Relaxed structures: P-3m1 La2O2S(0001) on F-43m AlAs(111)B

4 cells of La2O2S(0001) on 4 of AlAs(111)B, with [1-210] along [10-1]; the film is strained by −0.9% and −0.9% in the plane and +0.8% along its normal. The learned potential PET-MAD placed the film on the substrate, for up to three pairs of terminations. DFT then relaxed up to 6 Å on each side of the interface, with the rest of the substrate held and the rest of the film rigid, and the same atoms of each slab alone.

The interface (28 Al, 28 As, 24 La, 24 O and 12 S atoms), relaxed in r2SCAN+rVV10:
116
Lattice="8.0146 0 0 -4.0073 6.9409 0 0 0 56" pbc="T T F"
Al 4.009 2.483 7.138
Al -2.151 5.691 7.139
Al 2.156 5.692 7.133
As 0.003 0.254 7.168
As -1.778 3.336 7.17
As 1.782 3.336 7.168
As 0.003 6.937 7.252
Al 0.006 0 9.635
Al -1.998 3.466 9.637
Al 2.006 3.466 9.635
Al 0.007 6.939 9.759
As 1.996 1.162 10.516
As 6.03 1.161 10.516
As 0.005 4.609 10.516
As 4.011 4.626 10.514
Al 2.004 1.157 12.961
Al 6.011 1.157 12.961
Al 0 4.627 12.961
Al 4.007 4.627 12.961
As 0 2.314 13.779
As 4.007 2.314 13.779
As -2.004 5.784 13.779
As 2.004 5.784 13.779
Al 0 2.314 16.233
Al 4.007 2.314 16.233
Al -2.004 5.784 16.233
Al 2.004 5.784 16.233
As 0 0 17.051
As 4.007 0 17.051
As -2.004 3.47 17.051
As 2.004 3.47 17.051
Al 0 0 19.505
Al 4.007 0 19.505
Al -2.004 3.47 19.505
Al 2.004 3.47 19.505
As 2.004 1.157 20.323
As 6.011 1.157 20.323
As 0 4.627 20.323
As 4.007 4.627 20.323
Al 2.004 1.157 22.777
Al 6.011 1.157 22.777
Al 0 4.627 22.777
Al 4.007 4.627 22.777
As -0.005 2.316 23.552
As 4.009 2.316 23.555
As -2.005 5.781 23.555
As 2.002 5.785 23.703
Al -0.104 2.373 25.984
Al 4.097 2.373 25.987
Al -2.011 5.676 25.987
Al 1.995 5.789 26.201
As 0.052 0.039 26.916
As 3.936 0.041 26.924
As 1.996 3.405 26.916
As 6.004 3.474 27.026
Al 1.989 1.165 27.915
O 1.99 1.164 29.638
O 5.998 1.116 29.921
O 0.028 4.657 29.921
O 3.955 4.657 29.922
La 5.998 3.477 30.321
La 1.991 3.566 30.434
La 0.064 6.903 30.435
La 3.917 6.903 30.434
S 0 2.313 32.347
S 3.984 2.313 32.347
S -2.016 5.803 32.347
S 1.992 5.79 32.395
La 1.993 1.162 34.31
La 6 1.168 34.32
La -0.016 4.63 34.32
La 4.002 4.63 34.32
O 3.996 0.006 34.96
O 8.003 0.006 34.96
O 1.992 3.476 34.96
O 5.999 3.476 34.96
O 1.992 1.163 36.749
O 5.999 1.163 36.749
O -0.012 4.633 36.749
O 3.996 4.633 36.749
La 3.995 0.006 37.393
La 8.003 0.006 37.393
La 1.992 3.476 37.393
La 5.999 3.476 37.393
S -0.012 2.32 39.349
S 3.996 2.32 39.349
S -2.016 5.79 39.349
S 1.992 5.79 39.349
La 1.992 1.163 41.305
La 5.999 1.163 41.305
La -0.012 4.633 41.305
La 3.996 4.633 41.305
O 3.996 0.006 41.949
O 8.003 0.006 41.949
O 1.992 3.476 41.949
O 5.999 3.476 41.949
O 1.992 1.163 43.739
O 5.999 1.163 43.739
O -0.012 4.633 43.739
O 3.996 4.633 43.739
La 1.991 3.469 44.379
La 5.998 3.469 44.379
La -0.013 6.94 44.379
La 3.995 6.94 44.379
S -0.015 2.316 46.347
S 3.992 2.316 46.347
S -2.019 5.786 46.347
S 1.989 5.786 46.347
La 1.991 1.157 48.325
La 5.999 1.157 48.325
La -0.012 4.627 48.325
La 3.995 4.627 48.325
O 3.996 0 48.908
O 8.003 0 48.908
O 1.992 3.47 48.908
O 6 3.47 48.908

The strained slab of P-3m1 La2O2S(0001) alone (24 La, 24 O and 12 S atoms), relaxed in r2SCAN+rVV10:
60
Lattice="8.0146 0 0 -4.0073 6.9409 0 0 0 33.6" pbc="T T F"
O 2.001 1.156 7.264
O 6.008 1.155 7.264
O -0.004 4.626 7.264
O 4.004 4.626 7.264
La 4.003 0 7.849
La 8.01 -0.001 7.849
La 2 3.47 7.849
La 6.007 3.47 7.85
S -0.003 2.313 9.807
S 4.005 2.313 9.807
S -2.006 5.783 9.807
S 2.001 5.783 9.807
La 2.002 1.155 11.764
La 6.009 1.156 11.764
La -0.002 4.626 11.764
La 4.005 4.626 11.764
O 4.006 -0.001 12.411
O 8.013 -0.001 12.411
O 2.002 3.47 12.411
O 6.01 3.47 12.411
O 2.002 1.156 14.2
O 6.009 1.156 14.2
O -0.002 4.627 14.2
O 4.006 4.627 14.2
La 4.006 -0.001 14.845
La 8.013 -0.001 14.845
La 2.002 3.47 14.845
La 6.009 3.47 14.845
S -0.002 2.313 16.8
S 4.006 2.313 16.8
S -2.005 5.784 16.8
S 2.002 5.784 16.8
La 2.002 1.156 18.756
La 6.009 1.156 18.756
La -0.002 4.627 18.756
La 4.006 4.627 18.756
O 4.006 -0.001 19.401
O 8.013 -0.001 19.401
O 2.002 3.47 19.401
O 6.01 3.47 19.401
O 2.002 1.156 21.19
O 6.009 1.156 21.19
O -0.002 4.627 21.19
O 4.006 4.627 21.19
La 2.001 3.463 21.83
La 6.009 3.463 21.83
La -0.003 6.933 21.83
La 4.005 6.933 21.83
S -0.005 2.309 23.798
S 4.003 2.309 23.798
S -2.008 5.78 23.798
S 1.999 5.78 23.798
La 2.002 1.15 25.777
La 6.009 1.15 25.777
La -0.002 4.62 25.777
La 4.005 4.62 25.777
O 2.002 3.464 26.359
O 6.01 3.464 26.359
O -0.001 6.934 26.359
O 4.006 6.934 26.359

The interface (28 Al, 28 As, 24 La, 24 O and 12 S atoms), relaxed in r2SCAN+rVV10:
116
Lattice="8.0146 0 0 -4.0073 6.9409 0 0 0 57.6" pbc="T T F"
As -2.006 5.78 6.658
Al -2.001 3.743 8.224
Al -3.767 6.803 8.228
Al -0.241 6.801 8.229
As 6.01 1.153 8.713
Al 2.007 3.475 9.1
As 2.005 1.139 9.365
As -0.018 4.634 9.368
As 4.03 4.637 9.367
Al 6.011 1.158 11.445
Al 2.004 1.165 11.786
Al 0.007 4.622 11.788
Al 4.001 4.623 11.787
As 0 2.314 12.511
As 4.007 2.314 12.511
As -2.004 5.784 12.511
As 2.004 5.784 12.511
Al 0 2.314 14.965
Al 4.007 2.314 14.965
Al -2.004 5.784 14.965
Al 2.004 5.784 14.965
As 0 0 15.783
As 4.007 0 15.783
As -2.004 3.47 15.783
As 2.004 3.47 15.783
Al 0 0 18.237
Al 4.007 0 18.237
Al -2.004 3.47 18.237
Al 2.004 3.47 18.237
As 2.004 1.157 19.055
As 6.011 1.157 19.055
As 0 4.627 19.055
As 4.007 4.627 19.055
Al 2.004 1.157 21.509
Al 6.011 1.157 21.509
Al 0 4.627 21.509
Al 4.007 4.627 21.509
As 0 2.314 22.327
As 4.007 2.314 22.327
As -2.004 5.784 22.327
As 2.004 5.784 22.327
Al -0.008 2.291 24.778
Al 3.999 2.311 24.797
Al -2.026 5.789 24.778
Al 2.012 5.79 24.777
As -1.981 3.485 25.616
As 1.961 3.486 25.614
As -0.008 6.902 25.613
As 3.999 6.936 25.561
Al 3.993 0.516 28.002
Al 2.449 3.198 27.998
Al 5.541 3.2 28.002
Al 3.996 6.932 28.002
As 1.918 1.114 29.039
As 6.069 1.107 29.041
As 3.987 4.699 29.041
O 3.982 6.901 31.822
O 1.956 3.443 31.857
O 6.004 3.442 31.861
O -0.027 6.875 31.856
La 1.982 1.12 32.404
La 5.978 1.119 32.406
La 3.98 4.581 32.405
La -0.028 4.586 32.474
S -0.027 2.26 34.394
S 3.98 2.271 34.384
S -2.039 5.747 34.394
S 1.986 5.748 34.394
La 1.978 3.426 36.343
La 5.983 3.426 36.343
La -0.027 6.899 36.343
La 3.981 6.898 36.345
O 1.977 1.114 36.991
O 5.985 1.114 36.991
O -0.026 4.584 36.991
O 3.981 4.584 36.991
O 1.977 3.427 38.781
O 5.985 3.427 38.781
O -0.026 6.898 38.781
O 3.981 6.898 38.781
La 1.977 1.114 39.425
La 5.985 1.114 39.425
La -0.026 4.584 39.425
La 3.981 4.584 39.425
S -0.026 2.271 41.381
S 3.981 2.271 41.381
S -2.03 5.741 41.381
S 1.977 5.741 41.381
La 1.977 3.427 43.337
La 5.985 3.427 43.337
La -0.026 6.898 43.337
La 3.981 6.898 43.337
O 1.977 1.114 43.981
O 5.985 1.114 43.981
O -0.026 4.584 43.981
O 3.981 4.584 43.981
O 1.977 3.427 45.77
O 5.985 3.427 45.77
O -0.026 6.898 45.77
O 3.981 6.898 45.77
La 1.971 1.111 46.411
La 5.978 1.111 46.411
La -0.033 4.581 46.411
La 3.974 4.581 46.411
S -0.031 2.271 48.379
S 3.976 2.271 48.379
S -2.034 5.742 48.379
S 1.973 5.742 48.379
La 1.972 3.425 50.357
La 5.979 3.425 50.357
La -0.032 6.895 50.357
La 3.975 6.895 50.357
O 1.972 1.11 50.939
O 5.98 1.11 50.939
O -0.031 4.581 50.939
O 3.976 4.581 50.939
